Relaxed structures: amorphous Sb52Si7Te25S16

A learned potential made each cell by melting and quenching, and DFT then relaxed it at 0 K.

A cell of the glass, with its volume free (16 S, 52 Sb, 7 Si and 25 Te atoms), relaxed in r2SCAN+rVV10:
100
Lattice="14.8791 0 0 0 14.8791 0 0 0 14.8791" pbc="T T T"
Sb 13.669 9.663 0.215
Te 9.641 14.028 0.34
Sb 14.46 5.488 0.503
Sb 7.132 0.477 0.585
Sb 10.866 9.136 0.713
Sb 3.228 13.289 0.73
Sb 1.495 2.132 0.957
Te 11.839 4.864 1.348
Sb 14.46 0.02 1.384
S 2.705 10.658 1.558
Te 7.884 7.376 1.743
Te 6.057 13.188 2.039
Sb 12.189 12.626 2.265
Te 8.343 2.399 2.381
Sb 4.256 6.029 2.587
Te 14.375 8.496 2.704
Sb 9.473 11.647 2.758
Te 4.132 1.844 2.871
Sb 11.725 7.59 3
Te 13.148 2.202 3.236
Sb 6.805 9.385 3.437
Sb 11.269 0.132 3.7
Sb 1.1 13.78 3.658
Sb 3.969 8.681 3.805
Sb 8.897 5.871 3.92
Te 1.908 5.366 4.038
Sb 13.922 11.794 4.449
Sb 6.56 2.114 4.509
Sb 6.208 4.966 4.469
Sb 2.553 2.8 4.942
Te 10.574 9.747 4.858
Sb 8.511 13.523 4.918
Sb 5.851 12.271 4.972
Sb 0.087 1.073 5.369
Sb 8.262 8.18 5.647
S 14.461 7.494 5.813
Te 11.971 4.624 5.897
Sb 12.639 13.873 6.002
Te 3.765 7.531 6.425
Te 1.907 11.119 6.356
Te 4.533 14.396 6.453
Sb 10.289 12.362 6.926
Sb 8.261 3.297 7.03
Si 13.827 5.978 7.05
S 0.373 4.37 7.337
Sb 6.108 5.251 7.258
Sb 14.388 9.949 7.329
Sb 4.054 3.203 7.495
Te 6.338 10.701 7.456
Sb 11.671 1.703 7.657
Sb 10.014 5.513 7.719
Sb 7.338 14.658 7.888
Te 1.221 0.415 8.124
Sb 3.673 9.774 8.132
Sb 2.326 5.375 8.45
Sb 3.867 13.251 9.021
Te 10.119 14.437 8.984
Sb 13.653 12.367 9.065
Sb 12.793 7.046 9.21
Sb 14.019 1.911 9.364
Sb 6.378 2.079 9.37
Te 0.51 8.304 9.519
Sb 10.513 3.483 9.7
Sb 6.581 12.588 9.771
S 9.732 11.092 10.239
S 7.545 5.4 10.413
Sb 4.11 0.66 10.76
S 6.828 8.919 10.835
Sb 0.968 11.879 10.798
Te 1.705 3.973 10.874
Te 12.692 4.842 11.034
Sb 8.506 1.425 11.338
S 4.075 7.025 11.316
Sb 13.327 10.518 11.257
Sb 12.922 14.874 11.343
Si 8.706 9.814 11.471
Si 7.782 7.177 11.556
S 9.782 7.923 11.595
Sb 0.835 14.509 12.031
Si 3.532 5.122 12.117
S 5.108 3.669 12.332
Te 6.359 14.515 12.253
Si 7.02 4.607 12.354
Sb 9.549 12.737 12.462
S 8.381 3.216 13.124
S 1.995 9.186 13.248
Sb 13.556 7.321 13.324
Si 3.485 7.694 13.284
S 8.343 10.761 13.335
Te 12.189 12.177 13.304
S 7.088 6.429 13.439
Te 12.353 1.837 13.511
Sb 14.788 3.203 13.613
S 4.16 12.012 13.653
S 2.882 5.779 14.063
Sb 10.867 6.59 14.112
Te 3.515 1.023 14.227
Te 0.555 12.92 14.341
S 4.94 8.684 14.47
Si 3.425 10.23 14.538

A cell of the glass, with its volume free (16 S, 52 Sb, 7 Si and 25 Te atoms), relaxed in r2SCAN+rVV10:
100
Lattice="14.7091 0 0 0 14.7091 0 0 0 14.7091" pbc="T T T"
Te 6.203 10.602 0.045
Te 10.83 13.695 0.348
Te 7.769 3.08 0.369
Sb 2.103 8.961 0.388
Te 0.055 11.882 0.514
Sb 10.465 10.03 0.67
Sb 3.258 6.336 0.827
Sb 5.805 7.565 0.793
Sb 10.505 4.011 1.014
Sb 2.813 12.813 1.119
S 9.295 7.988 1.56
S 14.435 0.838 1.778
Sb 5.4 14.545 1.818
Te 13.612 4.715 1.946
Te 2.937 2.62 2.227
Sb 12.912 13.288 2.248
Sb 10.787 1.582 2.555
Sb 3.5 10.352 2.582
S 8.542 11.11 2.788
Te 12.204 10.362 2.914
Sb 7.605 1.378 2.971
Sb 6.694 4.126 2.976
Sb 1.787 0.144 3.057
Sb 0.49 8.026 3.179
Si 8.312 8.997 3.196
Sb 9.398 5.198 3.499
Sb 13.364 2.37 3.593
Sb 6.038 7.881 3.628
S 10.201 13.326 4.195
Sb 2.468 6.295 4.403
Si 10.197 11.1 4.369
Sb 6.044 12.615 4.426
Sb 1.434 10.355 4.608
Te 10.333 3.032 5.034
Te 13.002 7.186 4.968
S 9.485 9.071 5.006
Te 13.799 14.009 5.428
Te 1.677 2.46 5.47
Te 7.286 0.136 5.641
Te 3.543 13.243 5.715
Sb 4.432 1.32 5.801
Te 6.019 4.37 6.023
Sb 7.78 6.588 5.985
Si 11.393 13.426 5.973
Sb 0.353 5.525 6.233
Sb 3.112 8.56 6.241
S 11.158 11.342 6.41
Sb 6.684 10.637 6.622
Sb 13.787 9.287 6.891
S 10.855 0.091 7.442
Sb 0.212 1.157 7.48
S 13.021 2.801 7.494
Te 9.794 5.244 7.604
Sb 7.809 3.064 8.083
Sb 1.111 7.645 8.121
Sb 6.427 7.972 8.328
S 11.902 8.419 8.295
Sb 5.17 12.404 8.341
Te 4.847 1.732 8.511
Sb 8.93 11.104 8.494
Sb 4.461 5.835 8.604
Sb 8.829 13.956 8.721
Te 3.11 10.587 8.968
Te 1.526 3.659 9.133
Te 13.505 11.624 9.345
Si 13.735 3.424 9.391
S 12.613 5.141 9.935
Sb 8.562 6.872 9.984
Sb 2.491 14.213 9.99
Si 12.469 9.428 10.056
Sb 6.751 4.631 10.249
Te 7.064 11.712 10.641
Te 9.559 3.122 10.782
Sb 5.182 9.224 10.901
Sb 13.675 1.349 10.996
Te 3.302 6.949 11.017
Sb 10.665 14.439 10.96
S 10.739 9.426 11.347
Sb 1.019 12.042 11.297
S 13.811 8.37 11.363
Sb 1.862 1.949 11.493
Te 6.006 1.458 11.64
Si 12.688 4.982 12.083
S 7.219 7.919 12.098
Sb 4.483 13.717 12.174
Sb 8.726 1.143 12.593
Si 12.043 8.217 12.566
S 11.112 6.286 12.736
Sb 11.796 12.392 12.7
Sb 4.065 5.017 13.029
Te 0.254 5.633 12.956
Sb 12.248 2.638 13.137
Sb 14.286 13.797 13.11
Sb 3.782 10.656 13.231
Sb 6.878 5.756 13.359
S 2.892 0.317 13.686
Sb 0.109 3.253 14.488
S 12.52 8.867 14.506
Te 6.963 13.372 14.5
Sb 4.552 1.965 14.664

A cell of the glass, with its volume free (16 S, 52 Sb, 7 Si and 25 Te atoms), relaxed in r2SCAN+rVV10:
100
Lattice="14.8076 0 0 0 14.8076 0 0 0 14.8076" pbc="T T T"
Sb 9.485 7.192 0.064
Sb 8.344 4.563 0.595
Sb 4.31 6.186 0.74
S 5.39 9.319 0.664
Te 2.937 3.704 0.837
Sb 6.655 1.729 0.853
Sb 11.455 12.821 0.998
S 2.312 10.168 1.103
S 11.678 10.259 1.086
Te 8.358 11.632 1.124
Te 4.81 14.352 1.058
S 11.692 2.462 1.266
Si 0.756 4.834 1.404
Si 12.786 4.253 1.454
Sb 14.263 12.581 1.737
Sb 14.469 0.627 1.775
S 1.175 6.825 2.026
S 11.396 5.765 2.057
Si 4.079 9.851 2.265
Te 8.126 8.126 2.575
Sb 6.645 12.945 2.822
S 14.349 3.917 2.922
Sb 6.803 5.606 2.901
Sb 12.842 7.807 2.915
Sb 10.017 3.274 3.139
Sb 8.013 1.108 3.352
Sb 2.076 0.623 3.459
S 4.693 11.409 3.528
Te 10.62 13.346 3.637
Sb 10.614 9.294 4.13
Sb 2.212 6.032 4.155
Te 4.137 8.141 4.181
Te 0.347 9.723 4.169
Sb 12.807 0.167 4.39
Sb 5.899 2.684 4.532
Te 8.65 5.368 5.085
Te 1.643 13.108 5.055
Sb 13.016 6.096 5.239
Sb 4.769 0.167 5.369
Te 1.013 2.367 5.414
Sb 12.882 10.903 5.409
Sb 11.61 2.509 5.495
Sb 0.568 7.567 6.024
Te 7.874 12.037 6.096
Sb 6.413 9.666 6.43
Sb 10.913 7.625 6.476
Sb 9.261 1.294 6.671
Sb 14.087 13.444 6.701
Sb 7.391 3.475 6.84
Sb 3.721 10.611 6.872
Sb 2.936 1.384 7.29
Te 3.575 4.19 7.303
Sb 11.01 12.967 7.532
Sb 6.469 14.041 7.599
Sb 13.147 9.223 7.689
S 14.668 5.327 8.32
Te 3.03 8.31 8.426
Te 7.673 6.753 8.534
Te 0.536 11.406 8.493
S 11.31 5.519 8.872
Te 4.576 12.426 8.925
Sb 10.511 1.94 9.242
Sb 11.199 10.668 9.156
Sb 6.648 9.212 9.297
Sb 0.899 3.302 9.495
Sb 9.392 14.093 9.667
Si 13.188 5.527 9.824
Te 5.105 1.624 9.926
Sb 4.832 4.453 9.869
Sb 13.41 14.764 10.193
Te 1.41 0.078 10.364
Sb 13.441 11.865 10.546
Sb 9.58 6.146 10.682
Sb 8.525 3.342 10.814
S 13.785 7.328 10.858
Sb 4.467 8.272 10.905
Te 8.257 10.681 11.062
Te 13.518 3.497 11.281
Te 2.482 4.599 11.4
Sb 6.879 14.197 12.045
Sb 3.702 10.784 12.108
Te 10.614 12.994 12.052
S 11.507 9.415 12.507
Si 12.582 7.541 12.616
Sb 4.712 1.128 12.714
Sb 12.253 0.357 12.875
Te 7.309 7.423 12.889
Sb 2.358 14.191 12.949
S 11.373 5.872 12.986
Sb 10.11 2.494 13.096
Sb 6.43 11.532 13.122
Sb 6.096 4.974 13.601
S 3.012 7.373 13.726
Te 14.39 11.928 13.758
Te 0.725 1.384 13.973
Si 12.808 9.945 14.133
Sb 8.656 0.226 14.207
S 13.904 8.117 14.221
Si 3.543 9.358 14.312
S 14.105 4.767 14.65

A cell of the glass, with its volume free (16 S, 52 Sb, 7 Si and 25 Te atoms), relaxed in r2SCAN+rVV10:
100
Lattice="14.7434 0 0 0 14.7434 0 0 0 14.7434" pbc="T T T"
Sb 6.71 5.749 0.22
Te 5.348 2.19 0.277
S 9.563 10.893 0.318
Sb 12.562 2.629 0.496
Te 11.159 14.221 0.513
Sb 8.12 1.26 0.707
Sb 12.294 7.957 0.675
Te 1.253 1.149 0.925
Te 7.581 8.357 0.907
Sb 4.366 10.532 0.894
Sb 3.727 14.496 0.94
Sb 2.813 3.555 1.182
Te 14.635 4.628 1.15
Te 1.912 12.018 1.191
Sb 10.867 4.824 1.374
Te 6.436 12.665 1.469
Sb 3.758 6.864 2.505
Sb 0.96 7.279 2.478
Sb 14.059 13.511 2.738
Sb 9.164 3.067 2.816
Sb 6.688 4.552 2.844
Sb 12.103 11.349 3.299
Te 9.628 7.781 3.641
Sb 12.314 0.87 3.746
Te 5.766 9.009 3.657
Si 5.991 13.575 3.807
S 7.318 0.568 3.9
Te 3.695 14.727 3.892
Sb 3.446 3.237 4.011
Sb 2.593 11.424 4.026
Sb 8.232 10.776 4.065
Sb 10.36 13.46 4.179
Sb 12.888 6.115 4.373
Sb 0.657 9.316 4.514
Sb 7.147 6.757 4.746
Te 0.789 2.836 4.834
Te 3.716 6.051 5.195
S 6.491 12.254 5.337
Sb 0.812 13.368 5.286
Sb 11.21 4.143 5.754
Si 7.203 1.193 5.937
Sb 13.297 11.595 5.868
Sb 11.074 7.757 6.134
S 6.345 3.14 6.169
Sb 0.248 5.315 6.157
Te 13.049 0.774 6.483
Te 4.071 10.317 6.621
Te 9.464 10.56 6.601
S 9.212 1.267 6.68
Sb 2.184 8.199 6.664
Sb 11.233 13.28 6.965
Sb 9.192 5.743 7.075
S 5.922 0.129 7.269
Sb 13.625 9.442 7.793
Sb 13.103 3.983 7.948
Sb 7.26 8.907 7.914
Si 5.789 2.156 8.011
S 5.51 6.875 8.309
S 3.808 2.737 8.458
Sb 0.559 11.696 8.733
Si 8.974 1.311 8.847
S 11.637 10.303 9.053
Sb 3.279 10.837 9.338
Te 6.537 11.335 9.3
S 7.259 2.471 9.511
Te 12.583 6.356 9.488
S 10.623 2.425 9.595
Te 3.221 13.641 9.716
S 9.229 14.177 9.724
S 0.189 1.729 9.861
Te 1.682 5.21 9.885
Sb 9.861 5.737 9.882
Sb 13.534 14.459 9.991
Sb 9.027 8.49 10.187
Si 5.154 6.667 10.333
Si 3.609 3.606 10.438
Sb 2.791 7.571 11
S 5.325 4.666 11.134
Sb 10.99 0.621 11.318
Sb 12.223 10.051 11.461
Sb 0.321 10.941 11.454
Te 6.815 7.814 11.862
S 3.196 2.233 11.963
S 10.93 12.133 12.03
Sb 7.049 11.208 12.092
Sb 0.562 1.987 12.28
Te 6.605 14.039 12.269
Te 12.451 3.163 12.493
Sb 3.856 13.61 12.51
Te 14.584 13.585 12.501
Sb 4.273 10.733 12.749
Te 8.603 2.589 13.04
Sb 0.64 4.99 13.121
Sb 14.017 7.588 13.095
Sb 3.133 6.383 13.669
Sb 9.28 5.195 13.783
Sb 9.854 8.704 13.888
Si 11.132 11.992 14.166
Te 13.263 10.598 14.636
Sb 1.526 8.541 14.68

A cell of the glass, with its volume free (16 S, 52 Sb, 7 Si and 25 Te atoms), relaxed in r2SCAN+rVV10:
100
Lattice="14.7261 0 0 0 14.7261 0 0 0 14.7261" pbc="T T T"
Sb 6.823 11.141 0.139
Sb 12.941 13.122 0.356
Si 6.515 2.605 0.574
Sb 9.731 11.026 0.632
Sb 3.719 5.246 0.715
Sb 1.73 9.194 0.797
S 8.584 2.697 0.992
Sb 13.143 5.242 1.007
Sb 2.167 1.941 1.654
Te 14.065 2.077 1.683
Sb 11.313 0.225 1.937
Te 4.89 7.489 1.918
Te 10.691 6.177 2.064
Sb 0.793 12.363 2.118
Te 9.057 13.268 2.305
S 5.387 2.211 2.366
Te 8.505 8.883 2.539
Sb 0.021 7.641 2.607
Sb 4.853 13.681 2.749
Te 12.413 10.126 2.95
Te 4.385 10.893 3.064
Te 1.76 5.348 3.179
S 7.38 5.299 3.375
Sb 2.13 14.456 3.591
S 9.843 2.716 4.016
Sb 5.374 4.067 4.077
Sb 6.984 10.712 4.144
Sb 10.657 8.398 4.429
Sb 14.053 11.834 4.542
Sb 13.271 4.343 4.628
Sb 12.388 14.346 4.583
Si 8.383 4.091 4.787
S 6.047 14.087 4.931
Sb 1.131 8.906 4.958
Sb 14.42 1.72 5.12
Sb 3.035 6.742 5.29
S 6.441 8.616 5.39
Si 10.992 3.624 5.575
S 6.833 3.053 5.781
S 9.646 5.227 6.093
S 3.542 1.556 6.178
Sb 13.494 7.932 6.217
Te 2.909 12.37 6.184
Sb 9.905 14.656 6.217
Si 4.475 14.321 6.32
Te 9.802 10.384 6.456
Si 7.543 9.341 7.037
Sb 2.003 4.755 7.118
Sb 13.924 5.27 7.295
Sb 13.909 13.618 7.65
Te 11.007 2.085 7.666
S 2.629 9.218 7.765
S 6.442 10.962 7.894
Sb 14.03 1.751 8.042
Te 13.512 10.002 8.091
S 7.866 7.624 8.227
Si 4.076 1.642 8.274
S 5.237 14.545 8.315
Sb 5.474 7.019 8.497
Sb 9.653 12.983 8.624
Sb 1.747 12.941 8.793
S 5.228 3.308 8.89
Si 1.217 10.335 8.908
Sb 4.731 9.752 9.24
Sb 10.889 6.675 9.394
Te 2.04 1.666 9.745
Sb 2.234 6.044 9.657
Sb 12.239 13.196 9.966
Te 8.379 0.369 10.054
Sb 13.394 7.391 10.576
Sb 14.585 4.651 10.671
Sb 3.861 3.988 10.875
Sb 11.251 4.137 10.923
Sb 10.342 9.063 10.904
S 1.368 9.663 10.926
Sb 12.34 1.14 11.122
Te 5.965 6.097 11.105
Te 7.412 9.391 11.272
Sb 4.497 12.599 11.47
Te 8.634 3.435 11.702
Sb 13.941 10.779 11.686
Te 0.649 13.172 11.805
Sb 7.374 12.09 12.16
Sb 4.126 0.615 12.473
Sb 9.819 0.672 12.489
Sb 4.434 8.694 12.503
Te 10.83 12.543 12.98
Te 0.684 4.021 13.225
Te 2.269 6.971 13.509
Sb 12.967 7.286 13.473
Te 10.264 8.016 13.524
Sb 14.259 0.612 13.659
Te 3.629 11.201 13.772
Te 11.669 3.621 13.932
Te 6.394 0.353 14.136
S 5.911 4.287 14.171
Sb 9.075 4.752 14.412
Sb 6.567 8.221 14.39
Sb 13.874 9.858 14.419
Sb 2.253 14.466 14.536

A cell of the glass, with its volume free (16 S, 52 Sb, 7 Si and 25 Te atoms), relaxed in r2SCAN+rVV10:
100
Lattice="14.8567 0 0 0 14.8567 0 0 0 14.8567" pbc="T T T"
Sb 8.682 2.091 0.179
Sb 13.405 8.715 0.516
Sb 13.55 14.767 0.531
S 9.602 10.087 0.615
Te 3.615 2.389 0.766
S 4.146 6.346 0.912
S 0.577 5.53 1.043
Sb 4.403 12.667 1.033
Si 2.122 6.963 1.308
Sb 11.85 11.029 1.266
Sb 9.978 6.031 1.627
Te 11.795 3.772 1.71
Te 0.232 11.727 1.776
Te 7.248 1.168 2.543
Sb 5.596 3.49 2.48
Te 7.327 8.032 2.498
Si 8.776 10.094 2.568
Te 14.782 1.482 2.662
Sb 3.948 10.31 2.716
Sb 2.689 14.199 2.733
Si 14.839 6.24 2.983
Te 12.844 7.727 3.144
Te 7.421 12.177 3.089
Te 11.217 14.159 3.206
S 1.742 7.451 3.339
Si 13.263 3.267 3.681
S 10.223 9.991 4.102
Sb 1.878 11.78 4.083
Sb 10.026 1.935 4.241
Te 3.465 2.831 4.339
S 14.708 4.694 4.447
Sb 4.709 0.281 4.496
Sb 13.524 13.512 4.75
Te 8.651 4.592 4.983
Sb 5.166 6.163 4.96
Sb 5.674 10.856 4.971
Sb 7.23 8.242 5.294
Sb 9.896 12.251 5.303
S 12.222 2.697 5.433
Sb 3.641 8.309 6.039
Sb 0.007 9.082 6.333
S 12.188 11.996 6.263
S 3.789 13.969 6.483
Te 9.326 0.612 6.694
Sb 1.425 6.604 6.818
Te 0.836 1.82 6.976
Sb 13.26 0.306 7.077
Te 5.877 2.303 7.125
Te 12.355 8.003 7.073
Sb 8.513 3.378 7.47
Sb 4.568 4.802 7.477
Te 8.905 10.853 7.789
Te 0.001 12.812 7.842
Sb 6.144 13.401 7.899
Sb 13.379 5.751 8.399
Sb 6.887 6.152 8.39
Sb 2.121 14.61 8.385
Sb 5.046 8.492 8.544
S 4.349 11.82 8.699
Sb 1.093 9.843 8.908
Te 10.618 5.35 9.188
Sb 2.483 7.261 9.433
Sb 10.569 12.373 9.443
Sb 5.111 0.747 9.631
Te 12.098 2.351 9.791
Te 9.784 7.988 9.821
Sb 13.346 9.467 10.174
Sb 8.05 13.515 10.371
Sb 7.745 1.465 10.704
Sb 0.001 2.941 10.695
Si 4.654 11.852 10.784
Sb 14.326 6.868 10.928
Te 6.6 5.185 11.012
Sb 0.253 0.089 11.249
Te 3.197 2.926 11.185
S 6.358 10.477 11.201
Sb 12.191 0.054 11.509
S 4.587 13.735 11.647
S 3.179 10.586 11.711
Te 10.196 10.895 11.969
Sb 9.461 4.48 12.088
Sb 8.526 7.171 12.242
S 4.373 7.449 12.357
Si 4.892 9.525 12.389
Te 14.375 10.765 12.475
Sb 12.343 5.447 12.554
Sb 7.954 12.552 13.155
Sb 6.649 0.907 13.323
Sb 4.961 3.281 13.316
Sb 14.264 3.5 13.455
Sb 12.175 12.353 13.553
Sb 12.011 1.77 13.794
Sb 1.211 0.299 13.975
Sb 11.129 7.42 14.206
Si 4.029 7.959 14.399
Sb 1.935 12.318 14.388
S 5.399 9.601 14.483
Sb 7.947 4.911 14.708
S 2.009 8.556 14.751
Te 9.737 13.908 14.775
